Relaxed structures from a DFT study of HfCp2Cl2 adsorbed on amorphous Si3N4 with 4.3 NH2 and 4.3 NH per nm²

They can include metastable forms and reference structures, such as a clean host or a free molecule. Learned potentials proposed many of the starting structures, and made any amorphous part.

A slab (C10Cl2H38HfN46Si31), relaxed in r2SCAN+rVV10 with the first 39 atoms held:
128
Lattice="10.7284 0 0 0.5929 10.8538 0 0 0 30" pbc="T T F"
H 2.188 4.547 5
H 5.754 2.33 5.18
H 10.494 4.261 5.169
H 3.997 7.335 5.398
H 6.981 8.052 5.417
H 3.483 2.948 5.589
H 6.258 10.457 5.727
H 5.228 4.859 5.786
Si 1.007 4.577 5.898
H 1.956 8.568 6.009
H 10.335 1.802 6.179
N 3.734 6.919 6.282
Si 5.192 1.868 6.478
N 3.711 2.662 6.536
N 8.811 6.255 6.483
H 2.967 10.382 6.474
N 5.474 0.144 6.553
H 8.732 0.884 6.606
H 11.187 8.916 6.608
N 0.959 6.191 6.706
Si 7.428 7.49 6.714
N 8.138 0.096 6.828
Si 4.791 5.75 6.882
Si 2.231 7.385 6.867
N 10.335 8.554 7.019
N 1.193 3.546 7.276
Si 10.277 6.88 7.401
N 3.258 10.443 7.433
Si 10.619 2.415 7.501
N 6.178 6.616 7.522
Si 6.697 0.455 7.707
N 6.376 2.136 7.84
Si 2.889 3.427 7.774
Si 9.291 9.658 7.783
Si 8.696 4.95 7.914
N 7.897 8.588 7.904
N 9.094 3.269 7.985
N 3.942 4.813 8.137
N 2.371 7.853 8.543
Si 2.262 0.795 8.617
N 0.539 1.139 8.563
Si 3.483 9.261 8.631
Si 7.499 3.029 8.84
N 9.798 5.965 8.781
N 7.275 4.74 8.893
N 3.082 2.258 8.993
N 4.978 8.628 9
Si 6.637 8.918 9.036
Si 6.423 6.198 9.214
N 7.101 10.53 9.342
N 9.645 10.52 9.32
Si 3.924 5.088 9.827
N 3.426 10.559 9.813
Si 10.527 0.27 9.902
Si 1.968 7.059 10.103
N 7.03 7.59 10.095
N 5.012 6.28 10.248
N 2.303 5.335 10.294
Si 10.034 5.744 10.436
N 7.797 2.464 10.461
Si 8.42 10.334 10.513
Si 3.66 2.445 10.618
N 4.648 3.784 10.594
Si 4.706 7.942 10.614
N 0.965 9.68 10.607
N 11.109 7.049 10.745
N 10.513 4.111 10.795
N 3.038 7.986 11.142
N 4.742 1.267 11.248
N 10.498 1.357 11.278
Si 9.445 2.764 11.282
Si 4.381 10.702 11.269
Si 1.429 4.235 11.379
Si 10.634 8.569 11.409
N 8.953 8.854 11.375
Si 6.458 1.779 11.543
H 5.111 3.999 11.474
N 8.738 6.027 11.512
Si 7.907 7.5 11.541
N 2.227 2.699 11.571
N 5.267 9.271 11.594
Si 2.141 9.353 11.834
N 7.383 0.39 11.893
H 8.53 5.313 12.198
Si 1.288 1.387 12.253
N 2.943 10.813 12.328
H 5.76 9.127 12.469
H 7.866 10.705 12.74
N 6.218 2.896 12.822
N 9.078 3.193 12.927
N 0.857 8.786 12.864
N 1.28 4.807 13.013
N 7 7.562 13.025
H 6.244 6.885 13.081
H 7.036 3.35 13.208
H 0.8 5.688 13.155
H 9.819 3.756 13.335
H 8.879 2.415 13.546
H 5.515 2.676 13.511
H 2.129 4.802 13.564
H 0.935 8.064 13.566
H 7.604 7.395 13.826
H 8.929 9.375 13.842
N 0.903 1.653 13.918
H 0.664 2.611 14.147
H 1.687 1.377 14.497
H 9.853 0.487 14.788
C 8.791 9.854 14.8
H 1.778 9.931 14.956
Cl 9.835 6.891 15.246
C 9.018 0.028 15.308
H 1.979 7.347 15.66
H 7.088 8.736 15.715
C 7.837 9.508 15.792
C 1.674 9.533 15.954
C 1.779 8.172 16.326
C 8.575 0.313 16.63
Hf 10.109 8.868 16.652
C 8.064 10.332 16.913
C 1.38 10.274 17.127
H 0.656 0.489 17.176
H 8.987 1.057 17.295
C 1.518 8.065 17.707
H 7.525 10.291 17.846
C 1.273 9.37 18.205
H 1.472 7.153 18.281
Cl 9.137 7.943 18.636
H 1.021 9.617 19.224

A slab (C10Cl2H38HfN46Si31), relaxed in r2SCAN+rVV10 with the first 39 atoms held:
128
Lattice="10.7284 0 0 0.5929 10.8538 0 0 0 30" pbc="T T F"
H 2.188 4.547 5
H 5.754 2.33 5.18
H 10.494 4.261 5.169
H 3.997 7.335 5.398
H 6.981 8.052 5.417
H 3.483 2.948 5.589
H 6.258 10.457 5.727
H 5.228 4.859 5.786
Si 1.007 4.577 5.898
H 1.956 8.568 6.009
H 10.335 1.802 6.179
N 3.734 6.919 6.282
Si 5.192 1.868 6.478
N 3.711 2.662 6.536
N 8.811 6.255 6.483
H 2.967 10.382 6.474
N 5.474 0.144 6.553
H 8.732 0.884 6.606
H 11.187 8.916 6.608
N 0.959 6.191 6.706
Si 7.428 7.49 6.714
N 8.138 0.096 6.828
Si 4.791 5.75 6.882
Si 2.231 7.385 6.867
N 10.335 8.554 7.019
N 1.193 3.546 7.276
Si 10.277 6.88 7.401
N 3.258 10.443 7.433
Si 10.619 2.415 7.501
N 6.178 6.616 7.522
Si 6.697 0.455 7.707
N 6.376 2.136 7.84
Si 2.889 3.427 7.774
Si 9.291 9.658 7.783
Si 8.696 4.95 7.914
N 7.897 8.588 7.904
N 9.094 3.269 7.985
N 3.942 4.813 8.137
N 2.371 7.853 8.543
Si 2.263 0.795 8.617
N 0.542 1.141 8.562
Si 3.483 9.26 8.63
Si 7.495 3.029 8.84
N 9.799 5.963 8.787
N 7.274 4.742 8.893
N 3.082 2.26 8.995
N 4.978 8.625 8.994
Si 6.635 8.921 9.035
Si 6.421 6.2 9.218
N 7.1 10.532 9.343
N 9.643 10.531 9.309
Si 3.916 5.093 9.822
N 3.425 10.558 9.812
Si 10.523 0.274 9.894
Si 1.966 7.065 10.097
N 7.013 7.6 10.112
N 5.009 6.279 10.248
N 2.291 5.343 10.264
Si 10.04 5.743 10.448
N 7.782 2.458 10.46
Si 8.426 10.341 10.504
Si 3.654 2.444 10.62
N 4.635 3.789 10.597
Si 4.713 7.942 10.614
N 0.966 9.685 10.595
N 10.527 4.11 10.819
N 0.385 7.053 10.755
N 3.037 7.995 11.134
N 4.739 1.265 11.244
N 10.473 1.355 11.271
Si 9.429 2.778 11.277
N 8.967 8.863 11.348
Si 4.375 10.705 11.269
Si 1.463 4.258 11.39
Si 10.641 8.578 11.408
Si 6.448 1.772 11.549
H 5.076 4.034 11.476
N 8.728 6.028 11.509
Si 7.926 7.515 11.542
N 2.223 2.692 11.575
N 5.239 9.271 11.61
Si 2.14 9.368 11.824
N 7.379 0.382 11.895
Si 1.26 1.406 12.225
H 8.583 5.329 12.231
N 2.935 10.832 12.323
H 5.888 9.156 12.381
H 7.878 10.675 12.729
N 6.194 2.829 12.866
N 8.992 3.227 12.898
N 0.858 8.813 12.864
N 1.592 4.964 12.952
N 7.069 7.691 13.039
H 1.185 5.878 13.096
H 6.871 3.505 13.182
H 6.326 7.039 13.261
H 8.536 2.494 13.429
H 5.322 2.828 13.368
H 9.827 3.487 13.416
H 3.255 7.077 13.565
H 0.936 8.127 13.604
H 1.341 4.366 13.729
N 0.775 1.866 13.818
H 7.674 7.764 13.849
H 10.723 1.342 14.194
H 1.521 1.838 14.503
C 3.792 7.086 14.504
H 4.666 9.123 14.577
H 2.595 10.34 14.733
C 4.539 8.156 15.039
H 3.396 5.043 15.279
C 3.891 5.992 15.406
H 10.921 9.528 15.53
Cl 0.713 6.65 15.708
C 2.309 10.134 15.755
C 1.028 9.724 16.183
C 5.079 7.738 16.283
C 4.695 6.388 16.489
Hf 2.625 7.83 16.602
H 5.693 8.33 16.945
C 3.136 10.236 16.91
H 4.171 10.541 16.924
H 4.929 5.796 17.358
C 1.064 9.542 17.584
C 2.363 9.876 18.034
H 10.986 9.175 18.2
Cl 2.614 6.818 18.772
H 2.712 9.817 19.052

A slab (C10Cl2H38HfN46Si31), relaxed in r2SCAN+rVV10 with the first 39 atoms held:
128
Lattice="10.7284 0 0 0.5929 10.8538 0 0 0 30" pbc="T T F"
H 2.188 4.547 5
H 5.754 2.33 5.18
H 10.494 4.261 5.169
H 3.997 7.335 5.398
H 6.981 8.052 5.417
H 3.483 2.948 5.589
H 6.258 10.457 5.727
H 5.228 4.859 5.786
Si 1.007 4.577 5.898
H 1.956 8.568 6.009
H 10.335 1.802 6.179
N 3.734 6.919 6.282
Si 5.192 1.868 6.478
N 3.711 2.662 6.536
N 8.811 6.255 6.483
H 2.967 10.382 6.474
N 5.474 0.144 6.553
H 8.732 0.884 6.606
H 11.187 8.916 6.608
N 0.959 6.191 6.706
Si 7.428 7.49 6.714
N 8.138 0.096 6.828
Si 4.791 5.75 6.882
Si 2.231 7.385 6.867
N 10.335 8.554 7.019
N 1.193 3.546 7.276
Si 10.277 6.88 7.401
N 3.258 10.443 7.433
Si 10.619 2.415 7.501
N 6.178 6.616 7.522
Si 6.697 0.455 7.707
N 6.376 2.136 7.84
Si 2.889 3.427 7.774
Si 9.291 9.658 7.783
Si 8.696 4.95 7.914
N 7.897 8.588 7.904
N 9.094 3.269 7.985
N 3.942 4.813 8.137
N 2.371 7.853 8.543
Si 2.263 0.795 8.617
N 0.542 1.139 8.561
Si 3.485 9.26 8.629
Si 7.495 3.029 8.838
N 9.8 5.964 8.787
N 7.274 4.741 8.893
N 3.076 2.262 9
N 4.979 8.624 8.998
Si 6.637 8.919 9.038
Si 6.423 6.2 9.217
N 7.102 10.531 9.343
N 9.646 10.529 9.31
Si 3.917 5.096 9.823
N 3.429 10.559 9.808
Si 10.527 0.269 9.895
Si 1.963 7.066 10.1
N 7.03 7.593 10.101
N 5.012 6.282 10.25
N 2.291 5.343 10.266
Si 10.036 5.742 10.447
N 7.784 2.458 10.46
Si 8.428 10.343 10.505
Si 3.653 2.448 10.625
N 4.633 3.792 10.597
Si 4.704 7.943 10.616
N 0.968 9.679 10.598
N 10.522 4.108 10.815
N 11.111 7.051 10.761
N 3.034 7.994 11.139
N 4.741 1.267 11.242
N 10.482 1.352 11.271
Si 9.434 2.771 11.275
Si 4.378 10.704 11.265
Si 1.456 4.259 11.39
Si 10.641 8.577 11.416
N 8.968 8.867 11.356
Si 6.448 1.771 11.541
H 5.107 4.014 11.467
N 8.726 6.025 11.511
Si 7.928 7.517 11.536
N 2.226 2.7 11.589
N 5.255 9.273 11.596
Si 2.143 9.372 11.831
N 7.383 0.386 11.899
Si 1.27 1.401 12.233
H 8.586 5.335 12.24
N 2.943 10.831 12.315
H 5.809 9.127 12.434
H 7.84 10.657 12.713
N 6.189 2.867 12.832
N 9.009 3.196 12.911
N 0.858 8.82 12.87
N 1.557 4.972 12.952
N 7.072 7.685 13.034
H 1.11 5.866 13.099
H 6.931 3.451 13.188
H 6.403 6.962 13.272
H 8.595 2.415 13.412
H 9.866 3.42 13.411
H 5.414 2.728 13.461
H 4.186 4.849 13.579
H 1.381 4.362 13.741
H 3.125 7.249 13.704
H 0.932 8.186 13.653
N 0.781 1.841 13.829
H 7.686 7.82 13.829
H 0.071 1.236 14.223
C 4.522 5.633 14.239
C 3.941 6.909 14.32
H 1.549 1.902 14.487
C 5.55 5.554 15.22
H 6.173 4.695 15.421
C 4.589 7.63 15.355
H 4.368 8.644 15.653
Cl 1.238 6.575 15.908
C 5.606 6.798 15.887
Cl 3.142 3.416 16.022
Hf 3.43 5.764 16.497
H 6.294 7.062 16.675
H 4.66 7.898 18.444
H 5.749 5.434 18.587
C 4.697 5.67 18.63
C 4.123 6.97 18.558
H 2.005 7.631 18.6
C 2.726 6.832 18.662
C 3.645 4.744 18.796
H 1.439 5.023 18.841
C 2.427 5.454 18.793
H 3.751 3.673 18.853

A slab (C10Cl2H38HfN46Si31), relaxed in r2SCAN+rVV10 with the first 39 atoms held:
128
Lattice="10.7284 0 0 0.5929 10.8538 0 0 0 30" pbc="T T F"
H 2.188 4.547 5
H 5.754 2.33 5.18
H 10.494 4.261 5.169
H 3.997 7.335 5.398
H 6.981 8.052 5.417
H 3.483 2.948 5.589
H 6.258 10.457 5.727
H 5.228 4.859 5.786
Si 1.007 4.577 5.898
H 1.956 8.568 6.009
H 10.335 1.802 6.179
N 3.734 6.919 6.282
Si 5.192 1.868 6.478
N 3.711 2.662 6.536
N 8.811 6.255 6.483
H 2.967 10.382 6.474
N 5.474 0.144 6.553
H 8.732 0.884 6.606
H 11.187 8.916 6.608
N 0.959 6.191 6.706
Si 7.428 7.49 6.714
N 8.138 0.096 6.828
Si 4.791 5.75 6.882
Si 2.231 7.385 6.867
N 10.335 8.554 7.019
N 1.193 3.546 7.276
Si 10.277 6.88 7.401
N 3.258 10.443 7.433
Si 10.619 2.415 7.501
N 6.178 6.616 7.522
Si 6.697 0.455 7.707
N 6.376 2.136 7.84
Si 2.889 3.427 7.774
Si 9.291 9.658 7.783
Si 8.696 4.95 7.914
N 7.897 8.588 7.904
N 9.094 3.269 7.985
N 3.942 4.813 8.137
N 2.371 7.853 8.543
Si 2.26 0.795 8.617
N 0.537 1.138 8.563
Si 3.483 9.26 8.629
Si 7.497 3.029 8.839
N 9.802 5.961 8.784
N 7.274 4.74 8.891
N 3.076 2.26 8.997
N 4.98 8.63 8.998
Si 6.639 8.919 9.036
Si 6.424 6.198 9.214
N 7.101 10.531 9.344
N 9.641 10.517 9.319
Si 3.919 5.094 9.824
N 3.424 10.558 9.81
Si 10.521 0.271 9.898
Si 1.969 7.063 10.102
N 7.03 7.592 10.095
N 5.012 6.282 10.245
N 2.296 5.341 10.277
Si 10.042 5.74 10.444
N 7.791 2.46 10.459
Si 8.42 10.332 10.515
Si 3.657 2.448 10.621
N 4.639 3.789 10.593
Si 4.709 7.944 10.609
N 0.961 9.685 10.607
N 10.53 4.109 10.815
N 0.385 7.051 10.754
N 3.041 7.995 11.134
N 4.744 1.267 11.239
N 10.482 1.355 11.275
Si 9.438 2.776 11.275
Si 4.383 10.705 11.262
Si 1.461 4.26 11.403
Si 10.634 8.57 11.413
N 8.953 8.854 11.381
Si 6.454 1.776 11.545
H 5.089 4.019 11.474
N 8.738 6.025 11.509
Si 7.906 7.496 11.544
N 2.23 2.697 11.585
N 5.27 9.274 11.591
Si 2.148 9.363 11.824
N 7.386 0.388 11.9
Si 1.275 1.396 12.227
H 8.564 5.314 12.21
N 2.947 10.827 12.32
H 5.756 9.139 12.471
H 7.862 10.684 12.734
N 6.193 2.865 12.835
N 9.015 3.215 12.904
N 0.87 8.797 12.863
N 1.529 4.95 12.985
H 6.146 6.957 13.013
N 6.977 7.54 13.018
H 6.918 3.464 13.197
H 0.968 5.775 13.153
H 5.385 2.768 13.427
H 9.818 3.58 13.405
H 8.604 2.476 13.463
H 0.966 8.062 13.548
H 1.383 4.279 13.73
N 0.805 1.809 13.84
H 7.545 7.234 13.804
H 10.631 1.469 14.137
H 10.16 10.339 14.065
H 1.5 1.583 14.539
H 7.818 9.176 14.649
C 9.64 10.408 15.013
Cl 9.698 6.865 15.086
H 1.933 7.11 15.235
H 2.073 9.787 15.253
C 8.409 9.774 15.328
C 1.812 7.748 16.098
C 1.885 9.158 16.112
C 9.491 0.222 16.18
H 10.388 0.812 16.272
Hf 10.242 8.638 16.652
C 8.117 10.021 16.68
H 7.275 9.633 17.23
C 9.162 10.813 17.219
C 1.516 7.304 17.406
C 1.666 9.584 17.452
H 1.345 6.282 17.707
H 1.68 10.602 17.808
H 8.642 0.304 18.24
C 1.445 8.44 18.245
Cl 9.13 7.704 18.557
H 1.214 8.434 19.298

A slab (H28N46Si31), relaxed in r2SCAN+rVV10 with the first 39 atoms held:
105
Lattice="10.7284 0 0 0.5929 10.8538 0 0 0 26" pbc="T T F"
H 2.188 4.547 5
H 5.754 2.33 5.18
H 10.494 4.261 5.169
H 3.997 7.335 5.398
H 6.981 8.052 5.417
H 3.483 2.948 5.589
H 6.258 10.457 5.727
H 5.228 4.859 5.786
Si 1.007 4.577 5.898
H 1.956 8.568 6.009
H 10.335 1.802 6.179
N 3.734 6.919 6.282
Si 5.192 1.868 6.478
N 3.711 2.662 6.536
N 8.811 6.255 6.483
H 2.967 10.382 6.474
N 5.474 0.144 6.553
H 8.732 0.884 6.606
H 11.187 8.916 6.608
N 0.959 6.191 6.706
Si 7.428 7.49 6.714
N 8.138 0.096 6.828
Si 4.791 5.75 6.882
Si 2.231 7.385 6.867
N 10.335 8.554 7.019
N 1.193 3.546 7.276
Si 10.277 6.88 7.401
N 3.258 10.443 7.433
Si 10.619 2.415 7.501
N 6.178 6.616 7.522
Si 6.697 0.455 7.707
N 6.376 2.136 7.84
Si 2.889 3.427 7.774
Si 9.291 9.658 7.783
Si 8.696 4.95 7.914
N 7.897 8.588 7.904
N 9.094 3.269 7.985
N 3.942 4.813 8.137
N 2.371 7.853 8.543
Si 2.262 0.796 8.616
N 0.54 1.135 8.557
Si 3.484 9.262 8.63
Si 7.498 3.028 8.839
N 9.795 5.968 8.782
N 7.276 4.741 8.896
N 3.079 2.261 8.997
N 4.979 8.627 8.998
Si 6.638 8.919 9.039
Si 6.423 6.2 9.214
N 7.104 10.531 9.345
N 9.649 10.517 9.316
Si 3.922 5.091 9.826
N 3.424 10.561 9.811
Si 10.532 0.266 9.9
Si 1.964 7.063 10.103
N 7.032 7.59 10.099
N 5.012 6.282 10.248
N 2.298 5.337 10.283
Si 10.029 5.747 10.438
N 7.793 2.456 10.457
Si 8.428 10.335 10.51
Si 3.653 2.448 10.625
N 4.638 3.788 10.601
Si 4.702 7.944 10.613
N 0.964 9.675 10.614
N 10.509 4.113 10.788
N 11.107 7.048 10.755
N 3.035 7.986 11.144
N 4.739 1.27 11.25
N 10.5 1.358 11.263
Si 9.446 2.758 11.271
Si 4.374 10.706 11.269
Si 1.427 4.236 11.366
Si 10.636 8.57 11.424
N 8.959 8.858 11.375
Si 6.457 1.771 11.544
H 5.112 4.003 11.474
N 8.737 6.032 11.523
Si 7.914 7.511 11.543
N 2.217 2.701 11.576
N 5.26 9.277 11.586
Si 2.141 9.356 11.842
N 7.389 0.384 11.897
H 8.505 5.301 12.182
Si 1.279 1.388 12.266
N 2.94 10.817 12.328
H 5.765 9.121 12.452
H 7.901 10.685 12.737
N 6.229 2.894 12.82
N 9.086 3.186 12.922
N 0.861 8.79 12.874
N 1.299 4.844 12.996
N 7.018 7.622 13.03
H 0.948 5.794 13.054
H 7.064 3.317 13.21
H 6.369 6.866 13.218
H 9.847 3.746 13.296
H 8.979 2.379 13.528
H 5.519 2.685 13.506
H 2.161 4.792 13.525
H 0.966 8.123 13.624
H 7.604 7.746 13.846
N 0.856 1.66 13.907
H 0.756 2.618 14.211
H 1.429 1.142 14.556
